Relaxed surfaces of PrN (Fm-3m)

Miller indices refer to the conventional cell with roughly a = 5.2 Å. A slab's termination, or an adsorbate's site, needn't be the most stable one. Unless it was free, the lattice is the bulk crystal's, which may come from another functional.

A (100) slab (6 N and 6 Pr atoms), relaxed in r2SCAN with the first 4 atoms held:
12
Lattice="3.688 0 0 0 3.688 0 0 0 28.599" pbc="T T F"
Pr 0 0 12.996
N 1.844 1.844 12.996
N 0 0 15.603
Pr 1.844 1.844 15.603
Pr 0 0 7.839
N 1.844 1.844 7.936
N 0 0 10.31
Pr 1.844 1.844 10.368
Pr 0 0 18.231
N 1.844 1.844 18.289
N 0 0 20.663
Pr 1.844 1.844 20.76
